Relaxed structures from a DFT study of an N vacancy near the interface of Si3N4 on the polar faces of GaN

They can include metastable forms and reference structures, such as a clean host or a free molecule. Learned potentials proposed many of the starting structures, and made any amorphous part.

A periodic cell (Ga75H21N145Si50, charge +3), relaxed in r2SCAN:
291
Lattice="11.4786 0 0 -0.4415 11.4701 0 -0.2932 -0.2245 23.9293" pbc="T T T"
H 7.194 10.315 0.039
N 10.156 1.216 0.447
N 0.023 6.607 0.562
N 9.175 4.388 0.704
N 1.685 0.421 0.843
N 6.986 1.956 0.79
N 6.114 4.971 0.769
N 2.163 8.849 0.847
N 10.538 9.622 0.785
N 4.304 11.095 0.833
N 3.829 2.705 0.859
N 0.752 3.551 0.852
N 3.047 5.771 0.861
N 8.295 7.347 0.928
N 5.254 8.074 0.904
N 7.41 10.399 1.021
Ga 8.729 2.488 1.262
Ga 9.229 10.958 1.315
Ga 0.399 1.663 1.367
Ga 5.688 3.161 1.418
Ga 10.941 4.86 1.436
Ga 4.737 6.26 1.422
Ga 1.778 7.023 1.375
Ga 10.125 7.831 1.353
Ga 0.837 10.173 1.395
Ga 6.534 0.275 1.481
Ga 3.359 0.896 1.487
Ga 2.574 4.086 1.473
Ga 7.833 5.555 1.46
Ga 3.909 9.328 1.515
Ga 6.99 8.607 1.561
N 0.35 1.738 3.339
N 8.788 2.504 3.269
N 10.959 4.832 3.349
N 10.099 7.846 3.313
N 9.215 10.935 3.293
N 6.529 0.201 3.422
N 3.464 0.949 3.428
N 5.649 3.261 3.371
N 2.563 4.006 3.413
N 7.865 5.55 3.376
N 4.805 6.319 3.39
N 1.685 7.09 3.361
N 3.902 9.364 3.431
N 0.81 10.122 3.371
N 6.995 8.613 3.465
Ga 1.67 0.45 3.989
Ga 10.082 1.236 3.979
Ga 7.009 2.003 3.962
Ga 3.896 2.741 4.022
Ga 0.794 3.51 3.988
Ga 9.199 4.27 3.974
Ga 6.096 5.033 4.013
Ga 3.017 5.81 3.981
Ga -0.061 6.603 4.014
Ga 8.342 7.334 4.007
Ga 2.114 8.861 4.023
Ga 10.522 9.647 3.967
Ga 7.455 10.425 4
Ga 5.226 8.084 4.056
Ga 4.339 11.158 4.059
N 10.083 1.234 5.942
N 7.002 2.001 5.93
N 0.799 3.521 5.942
N 9.203 4.287 5.925
N 8.333 7.35 5.949
N 10.521 9.656 5.935
N 1.677 0.463 5.97
N 3.898 2.756 5.974
N 6.11 5.045 5.956
N 3.015 5.816 5.953
N -0.075 6.591 5.969
N 5.223 8.106 5.997
N 2.124 8.88 5.989
N 7.452 10.42 5.953
N 4.34 11.165 6.011
Ga 6.567 0.221 6.572
Ga 3.442 0.981 6.59
Ga 0.362 1.749 6.593
Ga 8.76 2.507 6.566
Ga 5.67 3.261 6.572
Ga 2.564 4.03 6.571
Ga 10.964 4.792 6.57
Ga 7.878 5.564 6.554
Ga 4.783 6.308 6.582
Ga 1.7 7.084 6.576
Ga 10.084 7.886 6.58
Ga 7.005 8.633 6.561
Ga 3.896 9.376 6.591
Ga 0.795 10.157 6.594
Ga 9.209 10.928 6.589
N 6.559 0.217 8.542
N 8.76 2.52 8.519
N 5.665 3.266 8.531
N 2.563 4.033 8.536
N 10.975 4.798 8.528
N 7.876 5.586 8.499
N 4.788 6.309 8.535
N 10.085 7.922 8.533
N 6.996 8.645 8.511
N 3.444 0.991 8.56
N 0.373 1.759 8.569
N 1.702 7.094 8.56
N 3.89 9.37 8.575
N 0.812 10.153 8.616
N 9.211 10.938 8.554
Ga 7.002 2.012 9.145
Ga 9.189 4.315 9.122
Ga 6.131 5.044 9.143
Ga -0.103 6.605 9.092
Ga 8.319 7.368 9.124
Ga 5.254 8.088 9.119
Ga 2.132 8.863 9.102
Ga 4.337 11.178 9.099
Ga 1.684 0.487 9.195
Ga 10.077 1.257 9.175
Ga 3.898 2.788 9.158
Ga 0.82 3.541 9.217
Ga 3.029 5.797 9.156
Ga 10.508 9.687 9.247
Ga 7.448 10.411 9.161
N -0.136 6.64 11.009
N 10.07 1.286 11.121
N 7.007 2.013 11.109
N 3.902 2.788 11.144
N 9.168 4.357 11.056
N 6.129 5.031 11.102
N 3.028 5.786 11.101
N 8.327 7.398 11.051
N 5.267 8.075 11.063
N 7.433 10.415 11.137
N 4.308 11.158 11.06
N 1.699 0.497 11.183
N 0.823 3.575 11.229
N 10.508 9.764 11.271
N 2.183 8.81 11.539
Ga 6.529 0.222 11.638
Ga 3.477 0.997 11.61
Ga 8.771 2.587 11.712
Ga 5.688 3.263 11.726
Ga 10.913 4.875 11.65
Ga 7.858 5.645 11.736
Ga 4.797 6.294 11.702
Ga 1.599 6.883 11.681
Ga 10.061 7.923 11.743
Ga 7.01 8.618 11.731
Ga 4.056 9.379 11.673
Ga 0.336 1.78 11.838
Ga 9.117 11.053 11.845
Ga 2.605 4.06 11.911
Ga 0.791 10.251 11.899
H 3.84 1.2 13.418
H 0.305 1.541 13.379
Si 2.216 8.584 13.427
N 6.183 0.139 13.477
N 8.934 2.948 13.58
N 10.764 5.223 13.583
N 4.991 6.182 13.602
N 1.322 7.173 13.623
N 9.944 7.846 13.644
N 6.933 8.333 13.639
N 8.049 5.78 13.67
N 3.996 8.798 13.715
N 5.552 3.133 13.791
N 2.985 4.327 13.775
N 1.425 10.017 13.773
N 9.073 0.055 13.858
H -0.029 4.567 13.993
H 6.534 3.243 14.073
Si 9.131 4.577 14.113
Si 5.173 1.304 14.249
Si 8.347 7.431 14.18
Si 5.403 7.693 14.239
Si 4.601 4.692 14.309
Si -0.261 6.865 14.258
H 4.092 9.656 14.273
H 0.541 2.709 14.446
H 9.32 10.976 14.421
Si 7.011 11.243 14.547
Si 8.944 1.72 14.763
N 0.613 3.467 15.133
Si 2.214 4.003 15.252
Si 0.881 10.474 15.267
N 7.411 1.351 15.444
N 1.596 0.653 15.602
N 10.664 10.599 15.679
N 4.743 0.614 15.798
N 3.321 2.752 15.807
N 9.251 4.294 15.775
N 10.243 1.827 15.907
N 5.614 7.808 15.928
N 8.428 7.868 15.896
N 4.796 4.81 16.05
N -0.385 6.783 16.018
N 6.8 10.391 15.98
Si 10.699 3.464 16.173
Si -0.035 0.731 16.326
Si 3.08 1.166 16.267
Si 7.015 8.743 16.35
H 9.086 5.064 16.411
N 2.071 5.389 16.403
Si 6.427 0.607 16.686
N 1.19 9.616 16.828
Si 4.554 3.3 16.866
Si 9.772 7.534 16.908
Si 3.595 5.412 17.209
Si 0.561 5.782 17.164
Si -0.432 10.073 17.279
Si 4.848 8.11 17.42
N 3.878 9.416 17.429
N 5.77 2.226 17.564
N -0.311 4.208 17.611
H 6.59 2.815 17.752
H 6.836 5.961 17.81
N 2.686 1.317 17.921
Si 2.372 9.213 17.927
N -0.076 0.198 18.029
N 10.191 8.863 17.983
N 9.407 6.363 18.089
N 6.679 8.741 18.113
N 3.6 3.965 18.158
N 4.223 6.665 18.171
N 6.985 0.297 18.325
H 2.134 0.583 18.347
N 0.63 6.766 18.614
Si 7.932 5.928 18.788
H 8.715 2.102 18.86
Si 2.774 2.697 18.926
Si 7.295 10.363 18.917
N 9.713 2.166 19.038
Si 10.107 3.851 19.027
Si 5.824 1.218 19.313
Si 10.374 0.626 19.406
N 8.373 4.369 19.351
Si 10.581 6.466 19.373
N 8.943 10.621 19.495
N 2.002 8.844 19.557
Si 10.081 9.255 19.709
Si 6.472 8.079 19.821
Si 4.28 6.22 19.908
N 3.996 2.156 20.017
N 1.436 2.997 19.991
N 4.525 11.273 20.013
N 10.972 4.93 20.066
Si 1.568 7.223 20.056
N 5.44 4.861 20.203
N 7.511 6.829 20.225
N 2.569 5.826 20.297
N 9.913 7.705 20.336
N 6.441 2.462 20.383
N 4.866 7.885 20.374
N 6.648 9.708 20.354
N 2.128 0.283 20.538
Si 7.147 4.019 20.487
Si 1.155 4.606 20.639
Si 3.768 0.646 20.841
Si 4.926 3.321 20.791
N -0.114 9.866 20.755
Si 1.634 10.049 20.788
Si 4.741 9.671 20.911
N 10.977 0.928 21.123
Si 1.127 1.576 21.07
H -0.491 10.707 21.213
Si 8.711 7.317 21.494
N 0.695 7.326 21.631
H 0.145 8.187 21.591
N 3.105 9.863 21.804
Si 7.27 10.061 21.957
N 8.362 0.25 22.165
N 7.353 4.292 22.205
N 0.777 4.788 22.336
N 8.2 8.693 22.319
N 4.481 3.609 22.413
N 9.549 5.976 22.372
N 4.084 0.926 22.493
Si 9.797 1.237 22.521
N 10.11 3.008 22.529
N 5.529 10.114 22.454
H 7.576 0.771 22.577
N 1.661 2.263 22.558
H 5.459 6.099 22.564
Si -0.168 6.188 22.694
Si 8.964 4.362 22.87
Si 5.76 4.71 22.96
Si 4.057 10.824 23.035
Si 3.407 2.379 23.08
Si 0.369 3.32 23.066
H 10.191 9.385 23.692
H 7.946 7.283 23.848
H 4.992 7.908 23.813
H 1.939 8.624 23.756

A periodic cell (Ga75H21N145Si50, net moment 1 μB), relaxed in r2SCAN:
291
Lattice="11.4786 0 0 -0.4415 11.4701 0 -0.2932 -0.2245 23.9293" pbc="T T T"
H 7.218 10.32 0.026
N 10.16 1.233 0.444
N 0.028 6.627 0.55
N 9.182 4.405 0.692
N 1.687 0.435 0.838
N 6.992 1.969 0.797
N 3.837 2.719 0.85
N 0.759 3.568 0.843
N 6.129 4.984 0.766
N 2.167 8.86 0.83
N 10.538 9.636 0.778
N 4.308 11.101 0.805
N 3.054 5.78 0.861
N 8.301 7.358 0.924
N 5.261 8.083 0.891
N 7.415 10.409 1.012
Ga 8.737 2.501 1.253
Ga 10.131 7.842 1.346
Ga 9.231 10.974 1.311
Ga 0.401 1.679 1.359
Ga 5.692 3.175 1.41
Ga 10.947 4.876 1.425
Ga 4.749 6.265 1.412
Ga 1.782 7.033 1.363
Ga 0.84 10.185 1.381
Ga 6.532 0.281 1.461
Ga 3.369 0.906 1.462
Ga 2.58 4.091 1.467
Ga 7.843 5.564 1.459
Ga 3.915 9.341 1.494
Ga 6.996 8.618 1.554
N 0.352 1.744 3.334
N 8.793 2.508 3.269
N 10.963 4.835 3.341
N 1.688 7.092 3.347
N 10.102 7.849 3.306
N 9.217 10.941 3.291
N 6.532 0.202 3.408
N 3.469 0.952 3.408
N 5.652 3.263 3.368
N 2.566 4.006 3.406
N 7.872 5.552 3.378
N 4.811 6.32 3.381
N 3.906 9.367 3.411
N 0.811 10.126 3.355
N 6.999 8.616 3.458
Ga 1.676 0.453 3.984
Ga 10.087 1.239 3.987
Ga 7.011 2.002 3.962
Ga 3.898 2.74 4.025
Ga 0.799 3.512 3.995
Ga 9.206 4.27 3.981
Ga 6.099 5.033 4.017
Ga 3.02 5.811 3.979
Ga -0.056 6.605 4.012
Ga 8.347 7.337 4.012
Ga 2.117 8.865 4.016
Ga 10.526 9.65 3.969
Ga 7.455 10.429 4.003
Ga 5.227 8.086 4.053
Ga 4.341 11.161 4.053
N 10.087 1.226 5.949
N 7.003 1.992 5.93
N 0.804 3.514 5.947
N 9.209 4.277 5.931
N 3.017 5.808 5.941
N 10.521 9.65 5.927
N 1.681 0.461 5.953
N 3.898 2.748 5.973
N 6.111 5.035 5.957
N -0.073 6.585 5.957
N 8.337 7.345 5.951
N 5.223 8.097 5.985
N 2.124 8.878 5.962
N 7.45 10.416 5.953
N 4.34 11.163 5.993
Ga 6.557 0.211 6.593
Ga 3.442 0.97 6.61
Ga 0.372 1.736 6.615
Ga 8.759 2.495 6.584
Ga 5.669 3.247 6.59
Ga 2.571 4.026 6.593
Ga 10.973 4.79 6.586
Ga 7.879 5.555 6.562
Ga 4.779 6.301 6.591
Ga 1.705 7.086 6.584
Ga 10.095 7.88 6.593
Ga 7.001 8.627 6.57
Ga 3.891 9.374 6.601
Ga 0.801 10.154 6.607
Ga 9.21 10.915 6.604
N 8.755 2.499 8.535
N 5.663 3.24 8.54
N 10.984 4.79 8.536
N 7.874 5.567 8.5
N 4.783 6.288 8.535
N 1.707 7.086 8.523
N 10.096 7.906 8.54
N 6.995 8.629 8.512
N 3.889 9.361 8.538
N 6.547 0.198 8.552
N 3.441 0.973 8.56
N 0.379 1.736 8.583
N 2.571 4.02 8.55
N 0.805 10.152 8.572
N 9.207 10.913 8.563
Ga 9.198 4.302 9.128
Ga -0.069 6.602 9.124
Ga 8.325 7.355 9.124
Ga 5.232 8.082 9.122
Ga 10.083 1.23 9.191
Ga 6.99 1.982 9.183
Ga 3.891 2.753 9.21
Ga 0.828 3.518 9.236
Ga 6.122 5.02 9.155
Ga 3.009 5.801 9.185
Ga 2.125 8.863 9.191
Ga 7.438 10.398 9.185
Ga 4.315 11.15 9.158
Ga 1.699 0.451 9.255
Ga 10.536 9.679 9.269
N -0.087 6.635 11.041
N 8.33 7.373 11.041
N 10.063 1.242 11.132
N 9.191 4.338 11.053
N 6.133 4.986 11.108
N 2.999 5.804 11.13
N 5.244 8.043 11.052
N 2.134 8.837 11.139
N 4.277 11.109 11.091
N 1.707 0.441 11.22
N 6.993 1.964 11.15
N 3.891 2.761 11.164
N 0.825 3.535 11.236
N 7.423 10.391 11.156
N 10.539 9.737 11.296
Ga 6.473 0.16 11.707
Ga 8.774 2.561 11.698
Ga 10.952 4.869 11.65
Ga 7.863 5.616 11.722
Ga 4.789 6.258 11.699
Ga 10.074 7.899 11.736
Ga 6.984 8.584 11.709
Ga 3.927 9.295 11.685
Ga 0.354 1.714 11.843
Ga 5.662 3.216 11.764
Ga 1.655 7.052 11.76
Ga 3.473 0.964 11.853
Ga 2.605 4.057 11.92
Ga 9.125 10.997 11.857
Ga 0.912 10.125 11.951
H 3.688 1.096 13.421
H 0.247 1.516 13.385
N 6.132 0.023 13.545
N 8.977 2.929 13.552
N 10.789 5.199 13.587
N 8.07 5.745 13.645
N 5 6.116 13.599
N 9.959 7.813 13.639
N 6.958 8.271 13.605
N 1.365 7.135 13.678
N 4.06 8.722 13.65
N 2.971 4.281 13.795
N 9.054 -0.029 13.933
N 5.602 3.136 13.864
N 1.548 9.856 13.851
H -0.008 4.541 13.998
H 4.254 9.655 14.05
H 6.575 3.402 14.066
Si 9.158 4.553 14.089
Si 8.364 7.395 14.163
Si 5.446 7.633 14.195
Si -0.24 6.842 14.258
Si 2.365 8.375 14.337
Si 4.576 4.653 14.355
H 0.505 2.658 14.46
H 9.348 10.928 14.469
Si 5.666 1.353 14.587
Si 6.984 11.161 14.616
Si 8.887 1.691 14.716
N 0.589 3.405 15.155
Si 0.934 10.527 15.239
N 7.308 1.364 15.294
Si 2.202 3.933 15.268
N 1.565 0.73 15.542
N 10.709 10.587 15.674
N 9.233 4.29 15.755
N 4.7 0.503 15.888
N 10.161 1.803 15.908
N 3.361 2.742 15.854
N 5.545 7.709 15.912
N 8.4 7.807 15.879
N 6.599 10.174 15.933
N -0.394 6.794 16.016
N 4.74 4.81 16.089
Si 10.658 3.438 16.178
Si -0.061 0.741 16.291
Si 3.052 1.171 16.277
H 9.062 5.07 16.376
N 2 5.326 16.387
Si 6.959 8.562 16.453
N 1.317 9.823 16.849
Si 9.768 7.56 16.902
Si 4.197 7.967 16.945
Si 5.301 10.912 16.909
Si 4.55 3.321 16.981
H 6.453 2.075 17.108
Si 3.495 5.378 17.221
Si 0.525 5.776 17.158
Si -0.327 10.112 17.284
N 4.215 9.666 17.493
N -0.363 4.212 17.61
N 5.705 2.357 17.745
H 6.821 6.009 17.84
Si 2.544 9.175 17.792
N 2.629 1.321 17.935
N -0.085 0.24 18.009
N 10.278 8.887 17.952
N 9.402 6.402 18.096
N 4.141 6.651 18.128
N 6.867 0.126 18.192
N 3.499 3.979 18.198
N 7.05 8.758 18.162
H 2.058 0.588 18.332
H 8.787 2.112 18.616
N 0.623 6.763 18.607
Si 7.929 5.961 18.806
Si 2.688 2.706 18.942
Si 7.368 10.346 18.89
Si 10.089 3.874 19.044
N 9.694 2.183 19.07
Si 5.913 1.26 19.178
Si 10.392 0.656 19.406
N 8.372 4.397 19.354
Si 10.576 6.502 19.374
N 2.094 8.875 19.472
N 8.981 10.662 19.504
Si 6.492 8.113 19.727
Si 10.108 9.284 19.663
Si 4.287 6.256 19.848
N 4.978 -0.093 19.979
N 1.317 3.013 19.972
Si 1.604 7.262 19.995
N 3.835 2.276 20.123
N 10.947 4.967 20.074
N 5.439 4.879 20.188
N 7.497 6.848 20.249
N 2.57 5.851 20.298
N 9.903 7.752 20.325
N 4.888 7.917 20.302
N 6.645 9.74 20.334
N 6.412 2.45 20.396
N 2.143 0.311 20.546
Si 7.127 4.013 20.452
Si 1.137 4.641 20.622
N -0.059 9.883 20.671
Si 1.692 10.068 20.699
Si 3.781 0.725 20.819
Si 4.907 3.348 20.775
Si 4.783 9.723 20.844
N 10.989 0.939 21.134
Si 1.131 1.597 21.069
H -0.435 10.707 21.157
Si 8.695 7.357 21.475
N 0.7 7.361 21.595
H 0.154 8.223 21.55
N 3.138 9.878 21.753
Si 7.271 10.083 21.928
N 8.37 0.276 22.151
N 7.365 4.292 22.187
N 0.773 4.822 22.329
N 8.213 8.732 22.327
N 4.512 3.635 22.425
N 9.547 6.013 22.368
N 5.543 10.145 22.431
H 7.569 0.812 22.507
N 4.091 0.944 22.492
Si 9.805 1.255 22.501
N 10.12 3.029 22.524
N 1.676 2.3 22.551
H 5.496 6.121 22.567
Si -0.167 6.226 22.663
Si 8.969 4.388 22.846
Si 5.786 4.723 22.946
Si 4.065 10.835 22.991
Si 3.428 2.406 23.06
Si 0.379 3.349 23.053
H 1.939 8.635 23.738
H 10.172 9.394 23.686
H 7.954 7.29 23.843
H 5.004 7.915 23.8

A periodic cell (Ga75H21N145Si50, charge +3), relaxed in r2SCAN:
291
Lattice="11.4786 0 0 -0.4415 11.4701 0 -0.2932 -0.2245 23.9293" pbc="T T T"
H 7.207 10.315 0.034
N 10.153 1.224 0.436
N 0.027 6.628 0.56
N 9.177 4.401 0.697
N 1.684 0.429 0.837
N 6.984 1.966 0.786
N 6.117 4.98 0.766
N 2.164 8.859 0.847
N 10.536 9.633 0.787
N 4.302 11.106 0.823
N 3.828 2.716 0.858
N 0.749 3.565 0.854
N 3.048 5.78 0.859
N 8.296 7.355 0.93
N 5.255 8.082 0.902
N 7.41 10.405 1.018
Ga 8.725 2.497 1.26
Ga 9.227 10.966 1.319
Ga 0.397 1.671 1.365
Ga 5.689 3.169 1.42
Ga 10.94 4.873 1.439
Ga 4.738 6.266 1.425
Ga 1.782 7.034 1.381
Ga 10.125 7.843 1.36
Ga 0.838 10.182 1.398
Ga 6.534 0.284 1.476
Ga 3.356 0.906 1.486
Ga 2.573 4.096 1.478
Ga 7.834 5.561 1.464
Ga 3.91 9.338 1.513
Ga 6.99 8.614 1.565
N 0.348 1.74 3.336
N 8.788 2.506 3.267
N 10.958 4.836 3.35
N 10.098 7.849 3.317
N 9.214 10.938 3.294
N 6.529 0.203 3.417
N 3.464 0.951 3.424
N 5.65 3.263 3.371
N 2.563 4.008 3.413
N 7.865 5.551 3.379
N 4.806 6.32 3.391
N 1.686 7.093 3.364
N 3.903 9.367 3.428
N 0.81 10.125 3.371
N 6.994 8.615 3.467
Ga 1.67 0.452 3.992
Ga 10.081 1.238 3.984
Ga 7.007 2.003 3.966
Ga 3.896 2.742 4.025
Ga 0.794 3.51 3.99
Ga 9.199 4.269 3.98
Ga 6.096 5.032 4.019
Ga 3.018 5.81 3.988
Ga -0.06 6.605 4.018
Ga 8.341 7.335 4.012
Ga 2.116 8.864 4.027
Ga 10.522 9.65 3.973
Ga 7.452 10.428 4.005
Ga 5.224 8.085 4.061
Ga 4.34 11.16 4.06
N 10.081 1.229 5.947
N 7.001 1.994 5.934
N 0.801 3.514 5.943
N 9.203 4.279 5.93
N 10.52 9.653 5.939
N 1.677 0.46 5.967
N 3.9 2.751 5.972
N 6.11 5.036 5.961
N 3.015 5.808 5.957
N -0.075 6.586 5.97
N 8.332 7.345 5.953
N 5.222 8.1 6.001
N 2.126 8.877 5.992
N 7.449 10.417 5.956
N 4.34 11.161 6.008
Ga 6.562 0.216 6.586
Ga 3.443 0.976 6.596
Ga 0.363 1.741 6.601
Ga 8.756 2.498 6.577
Ga 5.668 3.25 6.585
Ga 2.567 4.019 6.58
Ga 10.967 4.783 6.572
Ga 7.877 5.557 6.559
Ga 4.784 6.3 6.587
Ga 1.702 7.079 6.577
Ga 10.085 7.881 6.583
Ga 7.004 8.63 6.567
Ga 3.898 9.376 6.6
Ga 0.796 10.156 6.599
Ga 9.204 10.922 6.596
N 3.445 0.981 8.549
N 8.755 2.503 8.533
N 5.664 3.245 8.542
N 2.568 4.013 8.541
N 10.978 4.784 8.527
N 7.874 5.573 8.504
N 4.79 6.292 8.539
N 10.086 7.908 8.536
N 6.997 8.636 8.517
N 6.552 0.205 8.553
N 0.373 1.742 8.573
N 1.705 7.08 8.559
N 3.894 9.364 8.583
N 0.813 10.147 8.616
N 9.203 10.922 8.562
Ga 9.193 4.301 9.117
Ga 6.128 5.02 9.149
Ga -0.099 6.59 9.089
Ga 8.318 7.357 9.124
Ga 5.253 8.073 9.119
Ga 2.132 8.854 9.091
Ga 4.325 11.183 9.136
Ga 1.703 0.483 9.221
Ga 10.081 1.238 9.179
Ga 6.995 1.992 9.171
Ga 3.896 2.758 9.196
Ga 0.824 3.522 9.22
Ga 3.029 5.777 9.158
Ga 10.511 9.677 9.241
Ga 7.435 10.403 9.178
N -0.129 6.619 11.007
N 10.067 1.254 11.13
N 7 1.984 11.149
N 9.178 4.339 11.05
N 6.132 5 11.111
N 3.026 5.763 11.104
N 8.327 7.38 11.055
N 5.269 8.046 11.065
N 4.291 11.156 11.076
N 1.714 0.492 11.178
N 3.901 2.759 11.159
N 0.826 3.551 11.233
N 7.414 10.4 11.163
N 10.511 9.743 11.268
N 2.185 8.793 11.532
Ga 10.926 4.851 11.643
Ga 4.056 9.368 11.633
Ga 6.49 0.198 11.7
Ga 8.775 2.567 11.697
Ga 5.667 3.231 11.749
Ga 7.862 5.617 11.72
Ga 4.796 6.263 11.697
Ga 1.607 6.868 11.677
Ga 10.07 7.903 11.726
Ga 7.004 8.595 11.735
Ga 0.347 1.746 11.835
Ga 9.11 11.018 11.834
Ga 3.474 0.983 11.851
Ga 2.617 4.027 11.912
Ga 0.802 10.253 11.872
H 3.678 1.109 13.422
H 0.289 1.514 13.379
Si 2.231 8.585 13.407
N 6.131 0.055 13.543
N 9.001 2.934 13.554
N 10.799 5.212 13.586
N 4.985 6.148 13.598
N 1.335 7.179 13.62
N 9.954 7.825 13.629
N 8.071 5.743 13.654
N 6.934 8.284 13.654
N 4.007 8.77 13.715
N 2.976 4.307 13.787
N 1.458 10.027 13.752
N 9.059 -0.014 13.936
N 5.606 3.165 13.875
H 0.003 4.554 13.992
H 6.58 3.434 14.068
Si 9.171 4.556 14.095
Si 8.365 7.388 14.146
Si -0.241 6.859 14.247
Si 5.39 7.653 14.225
H 4.144 9.687 14.159
Si 4.578 4.683 14.348
H 0.541 2.668 14.457
H 9.345 10.922 14.452
Si 5.676 1.392 14.578
Si 6.991 11.201 14.599
Si 8.905 1.708 14.724
N 0.614 3.412 15.159
Si 0.947 10.53 15.229
N 7.314 1.384 15.301
Si 2.215 3.973 15.26
N 1.579 0.709 15.595
N 10.746 10.548 15.693
N 9.254 4.277 15.76
N 4.681 0.506 15.877
N 10.186 1.789 15.918
N 3.381 2.784 15.853
N 5.596 7.707 15.936
N 8.464 7.825 15.873
N 6.617 10.206 15.934
N -0.376 6.792 16.011
N 4.754 4.875 16.091
Si 10.685 3.432 16.177
Si -0.058 0.713 16.31
Si 3.057 1.217 16.281
Si 7.033 8.586 16.316
H 9.074 5.047 16.391
N 2.025 5.395 16.368
N 1.381 9.699 16.825
Si 9.804 7.533 16.906
Si 5.28 10.945 16.865
Si 4.56 3.386 16.977
H 6.458 2.114 17.121
Si 3.518 5.463 17.195
Si 0.54 5.781 17.158
Si -0.3 10.064 17.289
Si 4.966 8.059 17.466
N 4.164 9.594 17.453
N -0.331 4.213 17.607
N 5.688 2.389 17.733
H 6.827 5.941 17.835
N 2.615 1.346 17.934
Si 2.563 9.395 17.944
N -0.041 0.189 18.025
N 10.279 8.863 17.957
N 9.4 6.387 18.098
N 6.68 8.638 18.101
N 6.738 0.111 18.191
H 1.871 0.727 18.244
N 3.505 4.053 18.195
N 4.084 6.767 18.167
H 8.806 2.111 18.557
N 0.624 6.775 18.612
Si 7.934 5.92 18.804
Si 2.727 2.738 18.931
Si 7.257 10.372 18.905
N 9.716 2.163 19.011
Si 10.109 3.858 19.034
Si 5.769 1.31 19.192
Si 10.375 0.634 19.391
N 8.391 4.37 19.362
Si 10.578 6.482 19.383
N 8.915 10.635 19.427
N 2.11 8.895 19.504
Si 10.078 9.266 19.662
Si 4.254 6.218 19.919
Si 6.476 8.059 19.871
N 4.915 -0.17 19.981
N 3.973 2.203 19.999
N 1.399 3.018 20.005
Si 1.58 7.257 20.015
N 10.965 4.945 20.069
N 5.425 4.875 20.179
N 2.556 5.857 20.312
N 7.517 6.817 20.25
N 9.896 7.735 20.324
N 6.636 9.706 20.339
N 6.431 2.432 20.408
N 4.859 7.889 20.365
Si 7.164 3.972 20.475
N 2.121 0.314 20.555
Si 1.142 4.633 20.649
N -0.092 9.885 20.663
Si 3.76 0.7 20.826
Si 4.928 3.337 20.785
Si 1.656 10.082 20.763
Si 4.723 9.711 20.898
N 10.963 0.932 21.108
Si 1.111 1.596 21.079
H -0.469 10.716 21.144
Si 8.713 7.335 21.5
N 0.69 7.363 21.593
H 0.125 8.211 21.554
N 3.096 9.866 21.803
Si 7.257 10.084 21.949
N 8.354 0.267 22.141
N 7.358 4.29 22.192
N 0.774 4.816 22.343
N 8.188 8.717 22.306
N 4.48 3.629 22.407
N 9.554 6.001 22.371
N 5.52 10.146 22.431
H 7.552 0.809 22.488
N 4.079 0.949 22.482
Si 9.788 1.249 22.518
N 10.114 3.022 22.519
N 1.654 2.285 22.561
H 5.479 6.109 22.558
Si -0.163 6.219 22.693
Si 8.965 4.378 22.863
Si 5.768 4.716 22.957
Si 4.046 10.846 23.027
Si 3.406 2.4 23.08
Si 0.366 3.342 23.071
H 10.191 9.396 23.695
H 4.991 7.91 23.812
H 1.939 8.635 23.756
H 7.944 7.282 23.85
